Relaxed point defects in Ba2SO5 (P21/c)

Each is one defect in a periodic cell, named by the atoms that it adds and removes. Nearby atoms may have rearranged, and its site needn't be the most stable one. Unless it was free, the lattice is the bulk crystal's, which may come from another functional.

One O vacancy (Ba16O39S8, charge +2), loosely relaxed in r2SCAN:
63
Lattice="7.6253 0 7.1907 2.5082 7.7821 -7.1736 -2.5082 7.7821 7.1736" pbc="T T T"
Ba 2.819 8.825 -4.163
O 2.401 5.676 -3.94
O 5.121 8.858 -3.371
Ba 5.803 6.863 -1.86
O 2.008 7.894 -1.61
Ba 1.25 2.833 -0.698
O 8.479 7.494 -0.744
Ba 1.491 10.574 -0.584
O 1.131 5.902 -0.549
S 2.029 7.062 -0.376
O 1.216 13.898 -0.39
O 3.409 6.6 -0.102
O 6.71 8.845 0.159
O 3.773 10.551 0.201
S 8.104 8.402 0.366
O 1.586 7.924 0.744
O 8.207 7.624 1.63
Ba 4.583 12.586 1.586
Ba 4.579 4.804 1.758
O 0.816 3.743 1.902
Ba 4.271 8.65 1.871
O 0.656 11.477 2.087
O 7.345 11.906 2.849
O 7.229 4.111 2.87
O -0.04 5.714 3.035
Ba 0.285 8.816 2.983
S 0.832 4.534 3.174
O 5.087 6.589 3.28
S 0.785 12.294 3.326
O 5.058 14.429 3.436
O 2.226 4.949 3.456
O 2.193 12.721 3.498
O 5.505 10.555 3.582
O 5.375 2.836 3.697
O 2.585 8.926 3.799
S 6.882 11.002 3.919
S 6.766 3.247 3.969
O 7.762 9.836 4.08
Ba 7.361 6.772 4.179
O 0.369 3.651 4.268
O 0.429 11.423 4.489
O 6.817 4.045 5.23
Ba 3.354 6.86 5.204
Ba 3.412 10.811 5.25
O 6.843 11.783 5.192
Ba 3.038 2.98 5.547
O -0.505 8.039 5.54
O 5.935 7.657 6.424
S -0.383 7.265 6.814
O 3.802 5.03 6.964
O 1.016 6.839 7.016
O 3.717 12.643 7.025
O 4.094 8.954 7.275
S 5.49 8.522 7.546
O 6.508 1.781 7.605
O 6.374 9.692 7.688
Ba 6.071 5.066 7.778
Ba 6.065 12.688 7.82
O -0.724 8.225 7.906
O 5.531 7.713 8.795
Ba 1.891 8.55 9.284
O 5.126 9.845 11.307
Ba 4.877 6.681 11.393

One O vacancy (Ba16O39S8, charge +1, atomic moments summing to 0.2 μB), relaxed in r2SCAN:
63
Lattice="7.6253 0 7.1907 2.5082 7.7821 -7.1736 -2.5082 7.7821 7.1736" pbc="T T T"
Ba 2.783 8.841 -4.158
O 2.416 5.711 -4.032
Ba 5.84 6.879 -1.897
O 2.005 7.915 -1.607
O 8.505 7.541 -0.751
Ba 1.376 2.802 -0.636
Ba 1.512 10.596 -0.579
O 1.157 5.925 -0.529
S 2.046 7.092 -0.367
O 1.179 13.773 -0.446
O 3.434 6.652 -0.103
O 6.71 8.867 0.142
O 3.793 10.55 0.203
S 8.103 8.43 0.366
O 1.603 7.954 0.754
O 8.187 7.634 1.622
Ba 4.602 12.563 1.616
Ba 4.631 4.82 1.708
O 0.746 3.743 1.935
Ba 4.283 8.675 1.914
O 0.691 11.502 2.022
O 7.286 11.874 2.841
O 7.264 4.103 2.852
Ba 0.273 8.826 2.996
O -0.066 5.728 3.058
S 0.807 4.547 3.192
O 5.081 6.625 3.342
S 0.788 12.32 3.262
O 2.205 4.96 3.444
O 2.191 12.739 3.476
O 5.423 2.824 3.707
O 5.448 10.577 3.687
O 2.583 1.107 3.788
O 2.567 8.925 3.788
S 6.818 3.24 3.966
S 6.844 11.001 3.951
O 7.717 9.825 4.096
Ba 7.365 6.753 4.177
O 0.361 3.675 4.304
O 0.384 11.455 4.404
O 6.881 4.048 5.218
Ba 3.35 6.878 5.216
O 6.887 11.808 5.205
Ba 3.172 10.802 5.391
Ba 3.028 3.002 5.545
O -0.544 7.958 5.558
O 5.986 7.622 6.428
S -0.44 7.16 6.817
O 3.816 5.034 6.965
O 0.959 6.742 7.036
O 3.782 12.726 6.995
O 4.151 8.921 7.283
S 5.544 8.489 7.547
O 6.496 1.812 7.641
O 6.429 9.658 7.696
Ba 6.09 5.011 7.766
Ba 6.1 12.72 7.78
O -0.836 8.064 7.928
O 5.589 7.675 8.794
Ba 1.826 8.608 9.213
O 2.555 6.665 10.57
O 5.183 9.842 11.291
Ba 4.861 6.687 11.365

One Ba vacancy (Ba15O40S8, charge -2), relaxed in r2SCAN:
63
Lattice="7.6253 0 7.1907 2.5082 7.7821 -7.1736 -2.5082 7.7821 7.1736" pbc="T T T"
O 2.361 5.571 -4.054
Ba 5.746 6.857 -2.003
O 1.983 7.886 -1.487
O 8.463 7.605 -0.823
Ba 1.502 10.525 -0.701
O 1.179 13.676 -0.569
Ba 1.451 2.717 -0.413
O 1.2 5.877 -0.406
S 2.059 7.064 -0.264
O 3.464 6.658 -0.022
O 6.588 8.825 0.078
O 3.726 10.533 0.238
O 3.775 2.81 0.256
S 8.019 8.494 0.29
O 1.627 7.911 0.876
O 8.162 7.722 1.541
Ba 4.57 12.592 1.589
Ba 4.672 4.793 1.698
O 0.705 3.857 2.014
Ba 4.284 8.693 1.965
O 0.688 11.409 1.972
O 7.353 4.093 2.821
O 7.232 11.861 2.851
O -0.091 5.875 3.047
Ba 0.283 8.778 3.048
S 0.779 4.682 3.23
S 0.752 12.207 3.23
O 5.058 14.389 3.349
O 2.189 5.108 3.447
O 5.228 6.71 3.371
O 2.148 12.646 3.459
O 5.478 2.919 3.75
O 5.306 10.718 3.717
O 2.571 8.87 3.85
O 2.873 1.158 3.958
S 6.896 3.273 3.967
S 6.727 11.043 3.978
Ba 7.588 6.876 4.08
O 7.502 9.813 4.154
O 0.341 3.922 4.409
O 0.356 11.326 4.359
O 7.036 4.096 5.197
Ba 3.483 6.874 5.212
O 6.837 11.87 5.213
Ba 2.91 3.024 5.483
O -0.563 7.913 5.528
Ba 2.978 10.776 5.569
O 6.101 7.558 6.419
S -0.437 7.065 6.753
O 0.968 6.622 6.9
O 3.859 5.029 6.989
O 3.864 12.761 7.012
O 4.241 8.857 7.227
O 6.307 1.941 7.483
S 5.628 8.435 7.516
O 6.505 9.608 7.667
Ba 6.134 4.911 7.757
Ba 6.162 12.84 7.757
O -0.813 7.886 7.909
O 5.651 7.638 8.773
Ba 1.695 8.676 9.171
Ba 4.811 6.731 11.323
O 5.204 9.833 11.277

One Ba vacancy (Ba15O40S8, charge -1, atomic moments summing to 0.8 μB), loosely relaxed in r2SCAN:
63
Lattice="7.6253 0 7.1907 2.5082 7.7821 -7.1736 -2.5082 7.7821 7.1736" pbc="T T T"
O 2.366 5.559 -4.045
Ba 5.79 6.812 -1.947
O 1.985 7.886 -1.505
O 8.465 7.596 -0.822
Ba 1.516 10.519 -0.726
O 1.207 13.7 -0.526
Ba 1.449 2.731 -0.437
O 1.208 5.882 -0.408
S 2.072 7.068 -0.28
O 3.481 6.661 -0.052
O 6.59 8.823 0.061
O 3.763 10.571 0.214
O 3.795 2.796 0.273
S 8.024 8.497 0.285
O 1.654 7.92 0.862
O 8.168 7.737 1.542
Ba 4.524 12.596 1.63
Ba 4.667 4.834 1.69
O 0.718 3.822 2.005
Ba 4.293 8.705 1.967
O 0.71 11.41 1.971
O 7.305 4.077 2.791
O 7.205 11.898 2.859
O -0.066 5.84 3.048
Ba 0.288 8.766 3.03
S 0.804 4.648 3.222
S 0.765 12.2 3.235
O 2.218 5.069 3.43
O 5.223 6.719 3.352
O 2.159 12.649 3.472
O 5.442 2.902 3.743
O 5.285 10.755 3.733
O 2.57 8.863 3.85
O 2.758 1.165 4.026
S 6.865 3.264 3.95
S 6.711 11.07 3.987
Ba 7.579 6.883 4.079
O 7.484 9.839 4.146
O 0.382 3.883 4.404
O 0.375 11.309 4.358
O 7.008 4.095 5.175
Ba 3.483 6.873 5.166
O 6.835 11.892 5.226
Ba 2.949 3.059 5.529
O -0.553 7.929 5.545
Ba 2.986 10.745 5.553
O 6.042 7.522 6.433
S -0.411 7.091 6.775
O 1.001 6.66 6.916
O 3.865 12.822 6.945
O 3.821 4.932 6.959
O 4.197 8.827 7.27
O 6.309 1.947 7.464
S 5.594 8.405 7.536
O 6.474 9.574 7.674
Ba 6.144 4.889 7.78
Ba 6.183 12.854 7.778
O -0.769 7.922 7.933
O 5.625 7.604 8.791
Ba 1.746 8.697 9.114
O 2.525 6.674 10.523
Ba 4.819 6.742 11.345
O 5.177 9.827 11.26

One interstitial O atom (Ba16O41S8, charge -2), relaxed in r2SCAN:
65
Lattice="7.6253 0 7.1907 2.5082 7.7821 -7.1736 -2.5082 7.7821 7.1736" pbc="T T T"
O 2.435 5.891 -4.081
Ba 2.777 8.826 -4.039
O 5.065 8.951 -3.315
Ba 5.961 6.954 -1.916
O 2.119 7.774 -1.457
O 3.531 5.833 -1.361
O 1.137 5.655 -0.916
S 2.369 6.487 -0.75
O 8.626 7.653 -0.713
Ba 1.465 2.864 -0.615
Ba 1.512 10.537 -0.506
O 1.11 13.749 -0.423
O 6.365 5.145 -0.11
O 6.759 8.932 0.092
O 3.929 10.686 0.177
O 3.699 2.821 0.301
S 8.14 8.517 0.393
O 2.661 6.613 0.678
O 1.494 8.936 1.192
Ba 4.551 4.915 1.65
O 8.171 7.706 1.639
Ba 4.64 12.595 1.68
O 0.729 3.797 1.946
O 0.67 11.721 1.91
Ba 3.842 8.772 1.968
O 7.284 11.877 2.856
O 7.266 4.235 2.952
O -0.122 5.723 3.127
Ba 0.172 9.01 3.051
S 0.777 4.555 3.225
S 0.779 12.466 3.181
O 4.997 6.729 3.427
O 2.197 12.832 3.4
O 2.159 4.99 3.509
O 5.364 2.899 3.569
O 5.395 10.68 3.757
S 6.724 3.316 3.977
S 6.803 11.05 3.99
O 2.447 8.988 4.13
O 7.638 9.841 4.142
Ba 7.255 6.909 4.178
O 0.344 3.645 4.304
O 0.316 11.556 4.253
O 6.906 11.881 5.22
O 6.643 4.046 5.263
Ba 3.27 6.923 5.264
Ba 3.089 3.09 5.558
Ba 2.877 10.957 5.595
O -0.605 7.965 5.679
O 5.941 7.744 6.457
S -0.521 7.134 6.905
O 3.882 5.098 7.057
O 0.879 6.712 7.129
O 3.979 8.83 7.325
S 5.415 8.57 7.573
O 6.507 1.908 7.738
O 6.131 9.839 7.696
Ba 6.173 5.124 7.773
Ba 6.132 12.797 7.799
O -0.94 7.983 8.047
O 5.564 7.762 8.818
Ba 1.72 8.715 9.122
O 2.645 6.735 10.585
O 5.075 9.912 11.311
Ba 4.92 6.744 11.361

One interstitial O atom (Ba16O41S8, charge -1, atomic moments summing to 0.8 μB), loosely relaxed in r2SCAN:
65
Lattice="7.6253 0 7.1907 2.5082 7.7821 -7.1736 -2.5082 7.7821 7.1736" pbc="T T T"
O 2.462 5.793 -4.147
Ba 2.784 8.848 -4.088
Ba 5.938 6.945 -1.928
O 2.111 7.803 -1.543
O 3.496 5.839 -1.303
O 1.126 5.737 -0.799
S 2.359 6.568 -0.75
O 8.574 7.646 -0.717
Ba 1.464 2.886 -0.576
Ba 1.526 10.607 -0.581
O 1.136 13.748 -0.431
O 6.359 5.107 -0.117
O 6.715 8.907 0.143
O 3.845 10.67 0.203
O 3.709 2.845 0.302
S 8.109 8.501 0.404
O 2.693 6.859 0.654
O 1.352 8.686 1.056
Ba 4.529 4.95 1.631
O 8.177 7.684 1.645
Ba 4.631 12.629 1.653
O 0.711 11.57 1.923
O 0.714 3.816 1.977
Ba 3.97 8.828 2.037
O 7.25 4.232 2.925
O 7.269 11.889 2.851
O -0.116 5.758 3.147
Ba 0.123 8.963 3.17
S 0.799 12.376 3.171
S 0.771 4.583 3.251
O 5.006 6.8 3.394
O 2.211 12.743 3.405
O 2.158 5.001 3.53
O 5.358 2.92 3.614
O 2.555 1.172 3.845
O 5.398 10.68 3.761
S 6.733 3.327 3.976
O 2.421 8.989 4.049
S 6.809 11.053 3.985
O 7.65 9.848 4.128
Ba 7.278 6.884 4.177
O 0.326 3.678 4.334
O 0.315 11.506 4.268
O 6.919 11.876 5.22
O 6.702 4.08 5.253
Ba 3.292 6.941 5.275
Ba 3.063 3.054 5.575
Ba 2.889 10.931 5.62
O -0.619 7.975 5.652
O 5.96 7.72 6.47
S -0.51 7.148 6.884
O 3.872 5.094 7.021
O 0.896 6.744 7.093
O 4.039 8.87 7.342
S 5.466 8.559 7.59
O 6.47 1.9 7.734
O 6.235 9.799 7.724
Ba 6.148 5.104 7.796
Ba 6.13 12.778 7.798
O -0.928 7.996 8.022
O 5.587 7.745 8.835
Ba 1.725 8.747 9.13
O 2.619 6.727 10.559
O 5.086 9.922 11.301
Ba 4.876 6.735 11.38

One interstitial Ba atom (Ba17O40S8, charge +2), loosely relaxed in r2SCAN:
65
Lattice="7.6253 0 7.1907 2.5082 7.7821 -7.1736 -2.5082 7.7821 7.1736" pbc="T T T"
Ba 2.577 9.172 -4.171
O 2.185 5.553 -4.014
O 4.967 8.651 -3.623
O 2.049 7.972 -1.688
Ba 5.933 7.015 -1.594
O 8.547 7.668 -0.766
O 1.153 13.664 -0.659
O 1.302 5.954 -0.574
Ba 1.608 2.765 -0.503
Ba 1.524 10.649 -0.521
S 2.13 7.164 -0.446
O 3.541 6.796 -0.179
O 3.844 10.612 0.149
O 6.76 8.955 0.2
S 8.167 8.528 0.383
O 1.666 8.013 0.677
Ba 5.079 12.356 1.465
Ba 4.546 4.889 1.608
O 8.292 7.702 1.615
O 0.787 3.838 1.977
Ba 4.256 8.719 1.959
O 0.9 11.55 2.135
Ba 2.426 14.221 2.414
O 7.159 4.029 2.759
Ba 0.331 8.677 2.94
O 7.442 11.82 2.879
O -0.062 5.824 3.053
S 0.821 4.666 3.219
O 5.122 6.722 3.314
O 4.82 14.311 3.271
S 0.45 12.103 3.446
O 2.212 5.074 3.478
O 5.534 10.563 3.65
O 5.207 3.163 3.822
O 2.579 8.922 3.815
S 6.694 3.234 3.918
S 6.904 10.985 3.991
Ba 7.392 6.713 4.143
O 7.764 9.812 4.219
O -0.32 11.092 4.153
O 0.366 3.798 4.336
O 1.633 12.496 4.253
O 7.073 3.938 5.159
Ba 3.442 6.885 5.199
O 6.879 11.824 5.216
Ba 2.967 2.95 5.378
O -0.597 7.876 5.355
Ba 3.199 10.701 5.584
O 6.12 7.564 6.425
S -0.536 7.11 6.608
O 4.04 4.862 6.746
O 0.857 6.753 6.969
O 3.877 12.83 6.979
O 4.24 8.799 7.261
O 1.411 10.473 7.433
S 5.635 8.392 7.548
Ba 6.304 4.954 7.635
O 6.532 1.926 7.669
O -1.097 7.975 7.686
O 6.481 9.578 7.75
Ba 6.127 12.685 7.8
O 5.634 7.542 8.773
Ba 2.26 8.933 9.218
O 4.709 9.643 11.05
Ba 4.744 6.682 11.295

One interstitial Ba atom (Ba17O40S8, charge +1, atomic moments summing to 0.4 μB), relaxed in r2SCAN:
65
Lattice="7.6253 0 7.1907 2.5082 7.7821 -7.1736 -2.5082 7.7821 7.1736" pbc="T T T"
Ba 2.653 9.172 -4.146
O 2.031 5.433 -3.99
Ba 5.949 7.061 -1.671
O 2.069 7.95 -1.698
O 8.572 7.665 -0.75
O 1.302 5.947 -0.575
O 1.208 13.743 -0.569
Ba 1.596 2.843 -0.493
S 2.147 7.152 -0.454
Ba 1.613 10.708 -0.455
O 3.551 6.768 -0.187
O 3.93 10.528 0.108
O 6.781 8.956 0.203
S 8.184 8.529 0.394
O 1.689 8.007 0.666
Ba 5.112 12.332 1.523
Ba 4.577 4.873 1.584
O 8.309 7.71 1.631
Ba 4.288 8.709 1.946
O 0.795 3.864 1.991
O 0.805 11.49 2.159
Ba 2.184 14.119 2.404
O 7.145 3.968 2.709
Ba 0.346 8.632 2.92
O 7.499 11.806 2.934
O -0.099 5.837 3.046
S 0.82 4.706 3.221
O 5.137 6.71 3.314
O 4.832 14.297 3.312
O 2.202 5.16 3.453
S 0.319 12.003 3.471
O 2.552 0.96 3.58
O 5.183 3.102 3.74
O 5.599 10.524 3.698
O 2.589 8.94 3.788
S 6.665 3.185 3.868
S 6.961 10.974 4.043
Ba 7.398 6.73 4.148
O -0.438 10.951 4.133
O 7.832 9.814 4.296
O 1.454 12.411 4.329
O 0.401 3.853 4.36
O 7.012 3.913 5.11
Ba 3.449 6.924 5.195
Ba 3.003 2.989 5.35
O -0.583 7.908 5.344
O 6.914 11.828 5.259
Ba 3.201 10.744 5.539
O 6.119 7.574 6.419
S -0.476 7.194 6.625
O 4.041 4.924 6.722
O 3.88 12.851 6.949
O 0.922 6.852 6.96
O 4.25 8.834 7.245
O 1.406 10.514 7.373
S 5.634 8.407 7.542
Ba 6.28 4.941 7.627
O 6.546 1.929 7.678
O -1.005 8.095 7.688
O 6.497 9.578 7.752
Ba 6.104 12.691 7.779
O 5.619 7.547 8.76
Ba 2.112 8.84 9.16
O 4.686 9.598 11.04
Ba 4.729 6.706 11.309

One interstitial S atom (Ba16O40S9, charge +4), loosely relaxed in r2SCAN:
65
Lattice="7.6253 0 7.1907 2.5082 7.7821 -7.1736 -2.5082 7.7821 7.1736" pbc="T T T"
Ba 2.743 8.794 -4.204
O 2.239 5.766 -4.027
O 5.087 8.848 -3.32
Ba 5.604 6.983 -1.643
O 2.022 7.83 -1.614
O 8.504 7.547 -0.841
Ba 1.369 10.413 -0.796
Ba 1.518 2.72 -0.599
O 1.21 5.865 -0.473
O 1.289 13.659 -0.475
S 2.053 7.07 -0.329
O 6.294 5.071 -0.18
O 3.448 6.678 -0.021
O 6.764 8.941 0.065
O 3.719 10.42 0.104
S 8.138 8.433 0.302
O 1.559 7.947 0.746
O 8.159 7.612 1.543
Ba 4.561 4.761 1.731
Ba 3.533 12.184 1.746
Ba 4.532 8.689 1.913
O 0.873 3.751 2
O 0.83 11.682 2.084
O 7.561 11.976 2.835
O 7.224 4.037 2.899
Ba 0.354 8.987 2.964
O 0.026 5.727 3.115
S 0.879 4.532 3.274
O 5.013 6.65 3.426
O 5.437 10.936 3.392
S 0.64 12.424 3.376
O 2.266 4.94 3.59
O 2.722 9.092 3.721
O 5.38 2.76 3.775
S 6.839 11.139 3.817
O 1.963 12.923 3.836
S 6.782 3.176 4.022
O 7.523 9.841 3.995
Ba 7.355 6.663 4.213
O 0.388 3.641 4.343
O 0.139 11.465 4.366
Ba 3.241 7.086 5.09
O 6.842 11.89 5.117
O 6.829 3.999 5.272
Ba 3.009 2.964 5.491
O -0.355 7.846 5.577
Ba 3.111 10.802 5.635
O 5.954 7.526 6.517
S -0.34 7.055 6.842
O 1.044 6.615 7.136
O 4.27 8.978 7.442
O 1.34 10.488 7.416
O 6.571 1.775 7.62
O 3.455 4.911 7.55
S 5.654 8.494 7.606
O 6.59 9.631 7.623
Ba 6.5 4.946 7.841
Ba 6.113 12.716 7.803
O -0.8 7.93 7.942
S 3.654 6.217 8.245
O 5.8 7.749 8.9
Ba 1.711 8.785 9.116
O 3.01 6.295 9.593
O 5.143 9.777 11.35
Ba 5.142 6.685 11.482

One interstitial S atom (Ba16O40S9, charge +2), loosely relaxed in r2SCAN:
65
Lattice="7.6253 0 7.1907 2.5082 7.7821 -7.1736 -2.5082 7.7821 7.1736" pbc="T T T"
Ba 2.793 8.851 -4.178
O 2.199 5.898 -4.007
Ba 5.805 7.017 -1.992
O 2.094 7.933 -1.537
O 8.633 7.676 -0.758
Ba 1.568 2.843 -0.645
O 1.431 5.809 -0.56
O 1.159 13.771 -0.618
Ba 1.315 10.49 -0.548
S 2.088 7.108 -0.286
O 6.208 5.151 -0.185
O 6.825 9.131 -0.148
O 3.483 6.899 0.152
S 8.157 8.615 0.268
O 1.318 7.851 0.721
O 3.436 10.163 1.064
O 7.977 7.855 1.545
Ba 4.489 4.736 1.655
Ba 4.595 12.615 1.727
O 0.666 12.013 1.77
Ba 5.171 8.357 1.949
O 0.678 3.758 2.062
S 2.576 10.183 2.439
O 7.292 4.057 2.815
Ba 0.075 8.701 2.942
O 7.261 11.847 2.877
S 0.696 12.59 3.132
O -0.172 5.733 3.157
S 0.747 4.585 3.296
O 2.868 8.883 3.331
O 2.027 13.144 3.435
O 5.054 14.401 3.403
O 2.137 5.071 3.49
O 5.142 6.487 3.534
O 5.467 2.735 3.647
O 2.587 1.259 3.732
O 5.446 10.533 3.736
S 6.86 3.173 3.912
S 6.829 10.981 3.997
O 7.718 9.808 4.141
O 0.377 11.525 4.12
Ba 7.472 6.561 4.365
O 0.389 3.73 4.459
Ba 3.26 3.149 5.24
O 6.891 3.951 5.186
Ba 3.354 6.927 5.267
O 6.874 11.784 5.251
O -0.392 7.952 5.519
Ba 3.105 10.971 5.527
O 6.01 7.561 6.439
S -0.433 7.117 6.759
O 3.769 5.034 6.954
O 0.937 6.638 7.058
O 4.178 8.913 7.209
O 1.376 10.531 7.276
S 5.544 8.453 7.524
O 6.577 1.946 7.658
O 6.448 9.608 7.701
Ba 6.083 4.923 7.791
Ba 6.027 12.938 7.763
O -0.883 7.994 7.868
O 5.534 7.653 8.782
Ba 1.785 8.637 9.035
O 5.235 9.781 11.218
Ba 4.843 6.708 11.364

One interstitial S atom (Ba16O40S9, charge +3, atomic moments summing to 0.7 μB), loosely relaxed in r2SCAN:
65
Lattice="7.6253 0 7.1907 2.5082 7.7821 -7.1736 -2.5082 7.7821 7.1736" pbc="T T T"
Ba 2.793 8.866 -4.192
O 2.292 5.822 -4.015
Ba 5.782 6.976 -2.042
O 2.054 8.01 -1.511
O 8.715 7.651 -0.768
Ba 1.258 10.598 -0.667
Ba 1.547 2.818 -0.617
O 1.194 13.713 -0.601
O 1.356 5.938 -0.44
S 2.045 7.23 -0.229
O 6.898 9.106 -0.2
O 6.173 5.22 -0.113
O 3.44 7.006 0.201
S 8.224 8.597 0.241
O 1.316 8.043 0.763
O 3.386 10.167 1.151
O 8.044 7.842 1.523
Ba 4.4 4.765 1.684
Ba 4.654 12.682 1.661
O 0.618 11.791 1.82
Ba 5.306 8.292 1.872
O 0.712 3.77 2.072
S 2.681 10.11 2.499
O 7.352 4.071 2.849
O 7.208 11.844 2.845
Ba -0.075 8.812 2.957
S 0.715 12.458 3.149
O -0.189 5.729 3.155
S 0.748 4.599 3.306
O 2.918 8.817 3.252
O 2.092 12.928 3.395
O 5.041 14.399 3.373
O 2.124 5.104 3.53
O 5.174 6.521 3.523
O 5.469 2.782 3.608
O 5.376 10.513 3.644
O 2.585 1.246 3.737
S 6.859 3.191 3.921
S 6.75 10.967 3.944
O 7.646 9.801 4.1
O 0.367 11.447 4.186
Ba 7.514 6.552 4.375
O 0.379 3.729 4.458
Ba 3.314 3.138 5.221
O 6.872 3.955 5.203
O 6.756 11.761 5.208
Ba 3.394 6.907 5.3
O -0.445 7.924 5.502
Ba 3.135 11.011 5.655
O 6.02 7.579 6.44
S -0.424 7.092 6.746
O 3.807 5.021 6.936
O 0.966 6.649 7.005
O 4.154 8.901 7.186
O 1.359 10.561 7.295
S 5.53 8.472 7.51
O 6.634 1.933 7.641
O 6.403 9.651 7.681
Ba 6.121 4.939 7.8
Ba 6.022 12.93 7.794
O -0.865 7.955 7.867
O 5.52 7.687 8.78
Ba 1.805 8.67 9.027
O 5.203 9.777 11.246
Ba 4.832 6.663 11.353

One interstitial S atom (Ba16O40S9, charge +1, atomic moments summing to 0.8 μB), loosely relaxed in r2SCAN:
65
Lattice="7.6253 0 7.1907 2.5082 7.7821 -7.1736 -2.5082 7.7821 7.1736" pbc="T T T"
Ba 2.765 8.848 -4.17
O 2.237 5.88 -3.992
Ba 5.81 6.986 -2.007
O 2.032 7.892 -1.526
O 8.736 7.595 -0.728
Ba 1.547 2.847 -0.603
O 1.32 5.778 -0.578
O 1.218 13.756 -0.568
Ba 1.476 10.514 -0.508
S 2.004 7.061 -0.283
O 6.203 5.153 -0.159
O 6.913 9.066 -0.224
O 3.393 6.813 0.157
S 8.219 8.556 0.256
O 3.851 10.396 0.323
O 1.251 7.8 0.738
O 7.999 7.82 1.541
Ba 4.487 4.757 1.716
Ba 4.632 12.582 1.689
Ba 5.131 8.471 1.755
O 0.54 11.83 1.88
O 0.713 3.776 2.017
S 2.757 10.039 2.417
O 7.236 4.063 2.832
Ba 0.031 8.898 2.929
O 7.293 11.823 2.866
O -0.149 5.757 3.099
S 0.664 12.514 3.187
S 0.747 4.598 3.256
O 5.122 6.619 3.446
O 2.036 13 3.42
O 5.075 14.421 3.425
O 2.135 5.054 3.51
O 2.554 1.223 3.744
O 5.397 2.805 3.739
O 2.576 8.955 3.653
O 5.521 10.491 3.795
S 6.801 3.206 3.959
S 6.898 10.967 4.013
O 7.814 9.816 4.154
O 0.323 11.53 4.248
Ba 7.438 6.638 4.292
O 0.327 3.736 4.388
O 6.902 4.01 5.21
Ba 3.362 6.918 5.246
O 6.96 11.801 5.246
Ba 2.967 3.083 5.48
O -0.432 7.96 5.524
Ba 3.058 10.954 5.559
O 6.005 7.595 6.423
S -0.406 7.135 6.772
O 3.829 5.064 6.946
O 0.984 6.699 7.042
O 4.148 8.904 7.208
O 1.356 10.556 7.328
S 5.53 8.479 7.509
O 6.631 1.891 7.66
O 6.402 9.66 7.669
Ba 6.033 12.862 7.742
Ba 6.117 4.959 7.766
O -0.853 8.002 7.89
O 5.55 7.688 8.772
Ba 1.798 8.672 9.093
O 5.159 9.798 11.257
Ba 4.884 6.675 11.356

O in place of one Ba atom (Ba15O41S8, charge -2), loosely relaxed in r2SCAN:
64
Lattice="7.6253 0 7.1907 2.5082 7.7821 -7.1736 -2.5082 7.7821 7.1736" pbc="T T T"
O 2.285 5.569 -4.085
Ba 5.755 6.84 -1.962
O 1.979 7.881 -1.499
O 8.451 7.565 -0.791
Ba 1.485 10.528 -0.702
O 1.16 13.609 -0.571
O 1.109 5.905 -0.427
S 2.006 7.061 -0.271
Ba 1.44 2.606 -0.191
O 6.278 5.018 -0.158
O 3.393 6.605 -0.001
O 6.555 8.814 0.012
O 3.729 10.508 0.207
S 7.97 8.464 0.3
O 1.58 7.927 0.859
O 8.038 7.691 1.555
Ba 4.529 12.552 1.599
Ba 4.563 4.67 1.755
Ba 4.262 8.631 1.921
O 0.608 4.019 2.003
O 0.674 11.424 1.958
O 7.305 4.01 2.856
O 7.218 11.84 2.858
O 2.548 2.242 3.01
O -0.217 5.966 3.104
Ba 0.242 8.793 3.067
S 0.705 12.227 3.217
S 0.687 4.787 3.253
O 5.176 6.64 3.37
O 5.023 14.329 3.405
O 2.079 5.255 3.467
O 2.089 12.707 3.45
O 5.291 10.663 3.675
O 2.736 1.043 3.843
O 5.482 2.792 3.822
O 2.559 8.878 3.806
S 6.896 3.184 4.018
S 6.701 11.008 3.97
Ba 7.54 6.822 4.099
O 7.489 9.79 4.159
O 0.326 11.345 4.344
O 0.267 3.992 4.412
O 7.037 4.011 5.243
Ba 3.44 6.895 5.212
O 6.766 11.83 5.214
Ba 2.895 3.066 5.442
Ba 2.963 10.812 5.483
O -0.606 7.885 5.585
O 6.052 7.577 6.428
O 0.972 6.521 6.826
S -0.435 6.981 6.76
O 3.791 5.007 6.966
O 4.196 8.901 7.199
O 1.324 10.493 7.321
O 6.27 1.899 7.532
S 5.574 8.461 7.517
Ba 6.084 4.937 7.737
O 6.459 9.625 7.68
Ba 6.08 12.788 7.777
O -0.743 7.747 7.973
O 5.553 7.668 8.774
Ba 1.832 8.611 9.059
O 5.23 9.761 11.312
Ba 4.802 6.699 11.357

O in place of one Ba atom (Ba15O41S8, charge -1, atomic moments summing to 0.8 μB), loosely relaxed in r2SCAN:
64
Lattice="7.6253 0 7.1907 2.5082 7.7821 -7.1736 -2.5082 7.7821 7.1736" pbc="T T T"
O 2.277 5.547 -4.052
Ba 5.775 6.795 -1.89
O 2.006 7.885 -1.516
O 8.447 7.554 -0.79
Ba 1.489 10.527 -0.695
O 1.174 13.646 -0.531
Ba 1.441 2.681 -0.353
O 1.158 5.895 -0.44
S 2.042 7.063 -0.289
O 6.308 5.015 -0.192
O 3.438 6.624 -0.028
O 6.557 8.82 -0.008
O 3.747 10.537 0.222
S 7.978 8.474 0.289
O 1.613 7.921 0.845
O 8.041 7.721 1.555
Ba 4.591 4.715 1.713
Ba 4.491 12.55 1.66
Ba 4.275 8.656 1.936
O 0.642 3.933 2.011
O 0.69 11.418 1.982
O 7.243 3.99 2.823
O 7.185 11.873 2.876
O 2.475 2.194 3.033
Ba 0.258 8.765 3.046
O -0.182 5.902 3.093
S 0.725 4.73 3.247
S 0.703 12.21 3.246
O 2.123 5.195 3.446
O 5.184 6.658 3.353
O 4.983 14.433 3.404
O 2.083 12.698 3.5
O 5.279 10.687 3.72
O 2.646 1.063 3.751
O 5.405 2.775 3.778
O 2.566 8.858 3.817
S 6.82 3.176 3.987
S 6.695 11.034 3.996
Ba 7.548 6.837 4.106
O 7.488 9.818 4.169
O 0.328 3.941 4.423
O 0.32 11.312 4.363
O 6.944 4.016 5.207
Ba 3.451 6.874 5.196
O 6.779 11.857 5.237
Ba 2.96 10.773 5.499
Ba 2.914 3.105 5.574
O -0.595 7.892 5.564
O 6.05 7.548 6.433
S -0.436 7.03 6.773
O 0.978 6.585 6.878
O 3.764 5.006 7.019
O 4.195 8.873 7.203
O 1.31 10.504 7.363
O 6.275 1.911 7.496
S 5.579 8.435 7.52
O 6.46 9.6 7.679
Ba 6.086 4.921 7.772
Ba 6.107 12.792 7.801
O -0.757 7.84 7.955
O 5.553 7.645 8.78
Ba 1.893 8.562 8.889
O 5.159 9.758 11.306
Ba 4.801 6.721 11.365
